Relaxed structures from a DFT study of the reaction RuCp2 → Ru(C5H5)* + C5H5* (dissociative adsorption) on bare W(110)

They can include metastable forms and reference structures, such as a clean host or a free molecule. Learned potentials proposed many of the starting structures, and made any amorphous part.

A slab (C10H10RuW64), relaxed in r2SCAN+rVV10 with the first 32 atoms held:
85
Lattice="10.9511 0 0 -3.6504 10.3248 0 0 0 27.5" pbc="T T F"
W 0.913 1.291 6
W 3.65 1.291 6
W 6.388 1.291 6
W 9.126 1.291 6
W 0 3.872 6
W 2.738 3.872 6
W 5.475 3.872 6
W 8.213 3.872 6
W -0.913 6.453 6
W 1.825 6.453 6
W 4.563 6.453 6
W 7.301 6.453 6
W -1.825 9.034 6
W 0.913 9.034 6
W 3.65 9.034 6
W 6.388 9.034 6
W 0 0 8.235
W 2.738 0 8.235
W 5.476 0 8.235
W 8.213 0 8.235
W -0.913 2.581 8.235
W 1.825 2.581 8.235
W 4.563 2.581 8.235
W 7.301 2.581 8.235
W -1.825 5.162 8.235
W 0.913 5.162 8.235
W 3.65 5.162 8.235
W 6.388 5.162 8.235
W -2.738 7.744 8.235
W 0 7.744 8.235
W 2.738 7.744 8.235
W 5.475 7.744 8.235
W 8.225 3.892 10.449
W -1.841 9.013 10.433
W 0.913 1.284 10.465
W 3.66 1.287 10.504
W 6.369 1.297 10.53
W 9.111 1.299 10.469
W 0.017 3.863 10.48
W 2.756 3.86 10.494
W 5.495 3.877 10.469
W -0.908 6.45 10.476
W 1.824 6.453 10.469
W 4.561 6.459 10.477
W 7.298 6.458 10.474
W 0.902 9.035 10.469
W 6.373 9.042 10.471
W 3.626 9.053 10.504
W 10.917 0.003 12.589
W -0.898 2.59 12.611
W -1.825 5.175 12.621
W 0.927 5.167 12.635
W 3.669 5.192 12.614
W 6.402 5.178 12.624
W 0.001 7.716 12.623
W 2.712 7.738 12.639
W 8.203 7.749 12.61
W 5.459 7.755 12.633
W -0.906 10.279 12.618
W 1.861 2.559 12.729
W 7.338 2.639 12.656
W 4.546 10.318 12.701
W 4.605 2.648 12.811
W 1.79 10.274 12.838
C 2.382 1.06 14.595
C 3.531 0.071 14.681
Ru 6.753 1.235 14.707
C 3.012 2.414 14.662
C 4.418 2.247 15.082
H 9.602 2.438 15.101
H 2.484 3.251 15.119
H 1.503 0.865 15.203
H -0.352 9.471 15.202
C 4.705 0.813 15.271
H 5.602 10.079 15.32
C 8.778 1.937 15.598
C 8.601 0.518 15.724
H 4.84 2.999 15.735
H 4.897 0.449 16.279
C 7.791 2.582 16.383
H 7.649 3.65 16.459
C 7.514 0.302 16.617
H 3.48 9.663 16.917
C 7.015 1.579 17.006
H 6.163 1.756 17.645

A slab (C10H10RuW64), relaxed in r2SCAN+rVV10 with the first 32 atoms held:
85
Lattice="10.9511 0 0 -3.6504 10.3248 0 0 0 27.5" pbc="T T F"
W 0.913 1.291 6
W 3.65 1.291 6
W 6.388 1.291 6
W 9.126 1.291 6
W 0 3.872 6
W 2.738 3.872 6
W 5.476 3.872 6
W 8.213 3.872 6
W -0.913 6.453 6
W 1.825 6.453 6
W 4.563 6.453 6
W 7.301 6.453 6
W -1.825 9.034 6
W 0.913 9.034 6
W 3.65 9.034 6
W 6.388 9.034 6
W 0 0 8.235
W 2.738 0 8.235
W 5.476 0 8.235
W 8.213 0 8.235
W -0.913 2.581 8.235
W 1.825 2.581 8.235
W 4.563 2.581 8.235
W 7.301 2.581 8.235
W -1.825 5.162 8.235
W 0.913 5.162 8.235
W 3.65 5.162 8.235
W 6.388 5.162 8.235
W -2.738 7.744 8.235
W 0 7.744 8.235
W 2.738 7.744 8.235
W 5.476 7.744 8.235
W 0.916 1.288 10.481
W 3.645 1.297 10.479
W 6.389 1.289 10.47
W 9.133 1.286 10.483
W 0.007 3.866 10.483
W 2.738 3.883 10.467
W 5.477 3.872 10.477
W 8.213 3.872 10.475
W -0.911 6.453 10.47
W 1.822 6.454 10.479
W 4.562 6.453 10.484
W 7.301 6.451 10.477
W -1.833 9.037 10.479
W 0.91 9.036 10.477
W 3.649 9.037 10.479
W 6.378 9.03 10.467
W 8.201 0.001 12.636
W 4.583 2.588 12.615
W 7.295 2.581 12.647
W 9.992 2.614 12.635
W -1.827 5.168 12.647
W 0.908 5.173 12.637
W 3.648 5.163 12.635
W 6.384 5.166 12.648
W 2.735 7.745 12.645
W 5.474 7.745 12.635
W 8.213 7.723 12.615
W -0.872 10.296 12.649
W 5.479 0.002 12.651
W 10.942 0.022 12.706
W 1.802 2.582 12.707
W 0 7.739 12.651
C 1.618 0.791 14.486
H 2.549 0.128 14.668
C 0.321 0.256 15.044
C 1.697 2.191 15.046
H 2.619 2.745 15.176
H 7.398 9.528 15.169
C -0.365 1.33 15.73
C 0.457 2.485 15.732
H 9.585 1.262 16.128
H 0.194 3.453 16.133
Ru 1.468 0.891 16.805
H -0.882 8.679 17.434
H 4.293 0.563 17.472
C 3.31 0.468 17.91
C -1.149 9.621 17.89
C -2.39 9.923 18.532
C 2.578 1.506 18.565
H 2.922 2.513 18.74
H -3.212 9.24 18.679
C 1.307 0.968 18.946
H 0.524 1.5 19.463

A slab (C10H10RuW64), relaxed in r2SCAN+rVV10 with the first 32 atoms held:
85
Lattice="10.9511 0 0 -3.6504 10.3248 0 0 0 27.5" pbc="T T F"
W 0.913 1.291 6
W 3.65 1.291 6
W 6.388 1.291 6
W 9.126 1.291 6
W 0 3.872 6
W 2.738 3.872 6
W 5.475 3.872 6
W 8.213 3.872 6
W -0.913 6.453 6
W 1.825 6.453 6
W 4.563 6.453 6
W 7.301 6.453 6
W -1.825 9.034 6
W 0.913 9.034 6
W 3.65 9.034 6
W 6.388 9.034 6
W 0 0 8.235
W 2.738 0 8.235
W 5.476 0 8.235
W 8.213 0 8.235
W -0.913 2.581 8.235
W 1.825 2.581 8.235
W 4.563 2.581 8.235
W 7.301 2.581 8.235
W -1.825 5.162 8.235
W 0.913 5.162 8.235
W 3.65 5.162 8.235
W 6.388 5.162 8.235
W -2.738 7.744 8.235
W 0 7.744 8.235
W 2.738 7.744 8.235
W 5.475 7.744 8.235
W 2.733 3.847 10.439
W 0.912 1.289 10.476
W 3.659 1.274 10.484
W 6.391 1.29 10.481
W 9.119 1.311 10.479
W -0.002 3.873 10.481
W 5.481 3.863 10.486
W 8.209 3.902 10.462
W 1.826 6.438 10.473
W 4.554 6.44 10.475
W -0.913 6.454 10.467
W 7.284 6.473 10.489
W -1.82 9.034 10.481
W 0.921 9.008 10.468
W 3.656 9.026 10.507
W 6.386 9.05 10.461
W -0.008 0.022 12.615
W -0.888 2.599 12.637
W 1.852 2.58 12.617
W 3.656 5.122 12.64
W -1.818 5.186 12.623
W 0.892 5.16 12.618
W 0.007 7.728 12.63
W -2.698 7.77 12.611
W -0.929 10.321 12.643
W 8.222 0.078 12.672
W 4.564 2.532 12.672
W 7.322 2.64 12.688
W 6.369 5.204 12.72
W 2.732 7.685 12.72
W 1.813 10.288 12.695
W 5.489 7.817 12.752
Ru 6.4 1.31 14.505
C 4.794 5.404 14.65
C 3.529 6.225 14.645
C 3.963 7.646 14.715
C 5.919 6.371 14.753
C 5.396 7.712 14.948
H 3.318 8.427 15.113
H 6.872 6.103 15.2
H 4.806 4.509 15.261
H 2.715 5.896 15.284
H 5.895 8.482 15.516
C 6.466 2.612 16.447
H 6.502 3.69 16.42
C 5.688 0.444 16.538
C 7.111 0.411 16.517
C 5.288 1.806 16.461
C 7.589 1.753 16.477
H 8.624 2.057 16.454
H 4.269 2.163 16.453
H 1.378 9.916 16.579
H 4.08 9.855 16.587

A slab (C10H10RuW64), relaxed in r2SCAN+rVV10 with the first 32 atoms held:
85
Lattice="10.9511 0 0 -3.6504 10.3248 0 0 0 27.5" pbc="T T F"
W 0.913 1.291 6
W 3.65 1.291 6
W 6.388 1.291 6
W 9.126 1.291 6
W 0 3.872 6
W 2.738 3.872 6
W 5.475 3.872 6
W 8.213 3.872 6
W -0.913 6.453 6
W 1.825 6.453 6
W 4.563 6.453 6
W 7.301 6.453 6
W -1.825 9.034 6
W 0.913 9.034 6
W 3.65 9.034 6
W 6.388 9.034 6
W 0 0 8.235
W 2.738 0 8.235
W 5.476 0 8.235
W 8.213 0 8.235
W -0.913 2.581 8.235
W 1.825 2.581 8.235
W 4.563 2.581 8.235
W 7.301 2.581 8.235
W -1.825 5.162 8.235
W 0.913 5.162 8.235
W 3.65 5.162 8.235
W 6.388 5.162 8.235
W -2.738 7.744 8.235
W 0 7.744 8.235
W 2.738 7.744 8.235
W 5.475 7.744 8.235
W 6.386 9.056 10.449
W 0.91 1.296 10.478
W 3.655 1.279 10.481
W 6.386 1.292 10.491
W 9.111 1.306 10.488
W -0.004 3.871 10.484
W 2.739 3.855 10.452
W 5.479 3.872 10.482
W 8.221 3.89 10.454
W 1.822 6.432 10.465
W -0.918 6.457 10.474
W 4.537 6.453 10.474
W 7.287 6.46 10.478
W -1.825 9.034 10.476
W 0.924 9.006 10.478
W 3.651 9.037 10.514
W 10.936 0.02 12.603
W -0.904 2.59 12.645
W 1.843 2.591 12.625
W 0.886 5.163 12.611
W 6.398 5.177 12.634
W 9.11 5.179 12.629
W -0.023 7.734 12.637
W -2.724 7.755 12.639
W -0.937 10.322 12.64
W 8.188 0.032 12.716
W 4.532 2.59 12.68
W 7.315 2.624 12.686
W 3.664 5.166 12.669
W 5.525 7.804 12.687
W 1.779 10.308 12.709
W 2.672 7.705 12.812
Ru 6.233 1.419 14.509
C 5.021 6.184 14.516
C 3.494 6.279 14.64
C 4.422 8.456 14.702
C 5.554 7.543 14.801
C 3.149 7.711 14.885
H 5.553 5.362 15.014
H 4.497 9.482 15.074
H 2.945 5.555 15.24
H 6.416 7.703 15.435
H 2.449 7.98 15.666
H 4.385 3.179 16.079
C 5.187 2.475 16.247
H 7.025 3.762 16.265
C 6.575 2.786 16.363
H 4.094 0.535 16.454
C 5.028 1.075 16.468
C 7.272 1.576 16.6
C 6.316 0.521 16.671
H 8.341 1.475 16.715
H 2.886 9.809 16.87

A slab (C10H10RuW64), relaxed in r2SCAN+rVV10 with the first 32 atoms held:
85
Lattice="10.9511 0 0 -3.6504 10.3248 0 0 0 27.5" pbc="T T F"
W 0.913 1.291 6
W 3.65 1.291 6
W 6.388 1.291 6
W 9.126 1.291 6
W 0 3.872 6
W 2.738 3.872 6
W 5.475 3.872 6
W 8.213 3.872 6
W -0.913 6.453 6
W 1.825 6.453 6
W 4.563 6.453 6
W 7.301 6.453 6
W -1.825 9.034 6
W 0.913 9.034 6
W 3.65 9.034 6
W 6.388 9.034 6
W 0 0 8.235
W 2.738 0 8.235
W 5.476 0 8.235
W 8.213 0 8.235
W -0.913 2.581 8.235
W 1.825 2.581 8.235
W 4.563 2.581 8.235
W 7.301 2.581 8.235
W -1.825 5.162 8.235
W 0.913 5.162 8.235
W 3.65 5.162 8.235
W 6.388 5.162 8.235
W -2.738 7.744 8.235
W 0 7.744 8.235
W 2.738 7.744 8.235
W 5.475 7.744 8.235
W 2.73 3.855 10.445
W 0.907 1.288 10.477
W 3.657 1.277 10.471
W 6.381 1.294 10.484
W 9.118 1.309 10.488
W -0.008 3.876 10.483
W 5.477 3.88 10.488
W 8.217 3.892 10.459
W 1.832 6.432 10.489
W -0.916 6.453 10.485
W 4.555 6.477 10.479
W 7.293 6.463 10.478
W -1.829 9.034 10.477
W 0.918 9.006 10.473
W 3.652 9.049 10.477
W 6.39 9.046 10.462
W -0.888 2.599 12.643
W 1.836 2.553 12.599
W -1.832 5.185 12.633
W 6.401 5.2 12.647
W -0.045 7.761 12.635
W 8.197 7.759 12.639
W -0.942 10.312 12.635
W 7.262 10.322 12.63
W 8.198 0.064 12.671
W 4.553 2.542 12.694
W 7.319 2.642 12.687
W 3.65 5.058 12.698
W 0.905 5.171 12.656
W 5.442 7.765 12.674
W 1.797 10.299 12.696
W 2.713 7.767 12.787
Ru 6.336 1.35 14.505
C 4.891 6.094 14.525
C 2.54 5.896 14.63
C 4.281 7.504 14.616
C 3.788 5.136 14.804
C 2.812 7.349 14.857
H 1.594 5.48 15.007
H 5.838 5.887 15.038
H 4.775 8.275 15.205
H 3.9 4.309 15.493
H 2.328 7.879 15.668
H 4.059 2.113 16.321
C 5.08 1.766 16.386
H 1.172 9.877 16.419
C 5.482 0.405 16.452
C 6.902 0.377 16.533
C 6.25 2.579 16.476
H 6.277 3.658 16.47
C 7.373 1.721 16.564
H 8.406 2.029 16.623
H 3.865 9.818 16.607

A slab (C10H10RuW64), relaxed in r2SCAN+rVV10 with the first 32 atoms held:
85
Lattice="10.9511 0 0 -3.6504 10.3248 0 0 0 27.5" pbc="T T F"
W 0.913 1.291 6
W 3.65 1.291 6
W 6.388 1.291 6
W 9.126 1.291 6
W 0 3.872 6
W 2.738 3.872 6
W 5.475 3.872 6
W 8.213 3.872 6
W -0.913 6.453 6
W 1.825 6.453 6
W 4.563 6.453 6
W 7.301 6.453 6
W -1.825 9.034 6
W 0.913 9.034 6
W 3.65 9.034 6
W 6.388 9.034 6
W 0 0 8.235
W 2.738 0 8.235
W 5.476 0 8.235
W 8.213 0 8.235
W -0.913 2.581 8.235
W 1.825 2.581 8.235
W 4.563 2.581 8.235
W 7.301 2.581 8.235
W -1.825 5.162 8.235
W 0.913 5.162 8.235
W 3.65 5.162 8.235
W 6.388 5.162 8.235
W -2.738 7.744 8.235
W 0 7.744 8.235
W 2.738 7.744 8.235
W 5.475 7.744 8.235
W 5.487 3.894 10.445
W -0.924 6.435 10.449
W 0.918 1.269 10.466
W 3.647 1.293 10.506
W 6.388 1.314 10.458
W 9.124 1.293 10.471
W 0.015 3.86 10.485
W 2.756 3.877 10.466
W 8.213 3.873 10.474
W 1.811 6.465 10.486
W 4.546 6.467 10.484
W 7.297 6.457 10.481
W -1.819 9.018 10.471
W 0.911 9.041 10.505
W 3.634 9.044 10.494
W 6.38 9.035 10.484
W 0.009 0.01 12.628
W 8.225 0.034 12.631
W 7.307 2.592 12.625
W 10.004 2.597 12.639
W 0.861 5.162 12.616
W 3.603 5.167 12.616
W 6.367 5.164 12.613
W 9.111 5.158 12.63
W 8.196 7.734 12.622
W 5.453 7.757 12.632
W 5.525 0.054 12.719
W 4.586 2.573 12.681
W -0.051 7.711 12.694
W 2.717 7.756 12.725
W -0.902 10.294 12.734
W 1.79 2.573 12.761
C 1.958 1.058 14.589
Ru 0.907 8.983 14.612
C 3.355 2.973 14.658
C 4.269 1.794 14.758
C 3.403 0.56 14.932
C 1.953 2.518 14.855
H 3.278 7.154 14.959
H 1.142 0.507 15.066
H 3.627 3.927 15.112
H 5.129 1.873 15.419
C 2.485 7.696 15.491
H 1.326 2.945 15.628
H 0.832 6.179 15.617
C 1.225 7.142 15.908
H 3.295 0.25 15.975
H 3.518 9.598 16.073
C 2.66 8.95 16.166
C 0.617 8.067 16.789
C 1.508 9.171 16.94
H -0.348 7.955 17.258
H 1.313 10.059 17.525

A slab (C10H10RuW64), relaxed in r2SCAN+rVV10 with the first 32 atoms held:
85
Lattice="10.9511 0 0 -3.6504 10.3248 0 0 0 27.5" pbc="T T F"
W 0.913 1.291 6
W 3.65 1.291 6
W 6.388 1.291 6
W 9.126 1.291 6
W 0 3.872 6
W 2.738 3.872 6
W 5.475 3.872 6
W 8.213 3.872 6
W -0.913 6.453 6
W 1.825 6.453 6
W 4.563 6.453 6
W 7.301 6.453 6
W -1.825 9.034 6
W 0.913 9.034 6
W 3.65 9.034 6
W 6.388 9.034 6
W 0 0 8.235
W 2.738 0 8.235
W 5.476 0 8.235
W 8.213 0 8.235
W -0.913 2.581 8.235
W 1.825 2.581 8.235
W 4.563 2.581 8.235
W 7.301 2.581 8.235
W -1.825 5.162 8.235
W 0.913 5.162 8.235
W 3.65 5.162 8.235
W 6.388 5.162 8.235
W -2.738 7.744 8.235
W 0 7.744 8.235
W 2.738 7.744 8.235
W 5.475 7.744 8.235
W -0.928 6.433 10.448
W 0.92 1.273 10.471
W 3.647 1.275 10.495
W 6.379 1.318 10.475
W 9.126 1.29 10.463
W 0.015 3.858 10.475
W 2.755 3.861 10.482
W 5.482 3.884 10.457
W 8.216 3.871 10.476
W 1.809 6.466 10.471
W 4.546 6.468 10.472
W 7.293 6.453 10.481
W -1.82 9.012 10.475
W 0.912 9.04 10.508
W 3.633 9.047 10.49
W 6.385 9.034 10.48
W 8.228 0.035 12.627
W -0.901 2.565 12.635
W 7.349 2.614 12.611
W 0.891 5.147 12.597
W 3.626 5.223 12.578
W 6.381 5.185 12.615
W 9.117 5.161 12.622
W 8.197 7.74 12.638
W 5.462 7.768 12.63
W 7.295 10.314 12.614
W 5.527 0.075 12.732
W 1.826 2.521 12.714
W -0.048 7.696 12.685
W 2.724 7.767 12.723
W 4.599 2.627 12.764
W -0.915 10.297 12.753
C 2.446 1.337 14.645
Ru 0.941 8.759 14.608
C 2.97 2.731 14.712
C 4.851 1.374 14.768
C 3.674 0.443 14.937
C 4.412 2.748 14.934
H 3.295 6.976 15.014
H 2.371 3.532 15.136
H 1.572 1.106 15.246
H 5.811 1.092 15.192
H 4.918 3.511 15.507
H 0.822 5.963 15.524
C 2.486 7.48 15.549
C 1.204 6.914 15.866
H 3.485 0.112 15.963
C 2.634 8.688 16.309
H 3.501 9.331 16.293
C 0.553 7.803 16.759
C 1.451 8.874 17.036
H -0.436 7.674 17.171
H 1.229 9.731 17.657

A slab (C10H10RuW64), relaxed in r2SCAN+rVV10 with the first 32 atoms held:
85
Lattice="10.9511 0 0 -3.6504 10.3248 0 0 0 27.5" pbc="T T F"
W 0.913 1.291 6
W 3.65 1.291 6
W 6.388 1.291 6
W 9.126 1.291 6
W 0 3.872 6
W 2.738 3.872 6
W 5.476 3.872 6
W 8.213 3.872 6
W -0.913 6.453 6
W 1.825 6.453 6
W 4.563 6.453 6
W 7.301 6.453 6
W -1.825 9.034 6
W 0.913 9.034 6
W 3.65 9.034 6
W 6.388 9.034 6
W 0 0 8.235
W 2.738 0 8.235
W 5.476 0 8.235
W 8.213 0 8.235
W -0.913 2.581 8.235
W 1.825 2.581 8.235
W 4.563 2.581 8.235
W 7.301 2.581 8.235
W -1.825 5.162 8.235
W 0.913 5.162 8.235
W 3.65 5.162 8.235
W 6.388 5.162 8.235
W -2.738 7.744 8.235
W 0 7.744 8.235
W 2.738 7.744 8.235
W 5.476 7.744 8.235
W 0.913 1.29 10.474
W 3.649 1.291 10.477
W 6.388 1.28 10.467
W 9.119 1.296 10.483
W -0.007 3.876 10.483
W 2.737 3.873 10.47
W 5.481 3.865 10.479
W 8.21 3.874 10.481
W 1.827 6.45 10.479
W 7.309 6.449 10.479
W -0.902 6.457 10.467
W 4.565 6.451 10.477
W -1.826 9.036 10.477
W 0.913 9.034 10.484
W 3.654 9.034 10.479
W 6.387 9.034 10.47
W -0.866 2.548 12.635
W 1.831 2.581 12.647
W 4.544 2.573 12.615
W 0.925 5.162 12.637
W 6.347 5.191 12.649
W 0.002 7.742 12.635
W 2.741 7.741 12.645
W -2.737 7.764 12.615
W -3.649 10.319 12.647
W -0.908 10.322 12.648
W 1.828 10.324 12.635
W 4.568 10.314 12.637
W 7.324 2.58 12.706
W -1.816 5.141 12.707
W 3.647 5.161 12.651
W 5.476 7.747 12.651
C 7.507 4.37 14.487
H 6.574 5.028 14.669
C 7.434 2.969 15.047
C 8.802 4.91 15.046
H 6.515 2.407 15.173
H -1.932 5.963 15.175
C 8.677 2.678 15.73
C 9.494 3.837 15.729
H 8.946 1.711 16.127
H -0.456 3.911 16.127
Ru 7.657 4.262 16.807
H 4.851 4.796 17.409
H 6.554 6.869 17.52
C 5.824 4.788 17.877
C 6.727 5.888 17.938
C 6.449 3.663 18.501
H 6.018 2.681 18.617
C 7.917 5.456 18.601
H 8.787 6.061 18.802
C 7.746 4.076 18.945
H 8.467 3.458 19.457
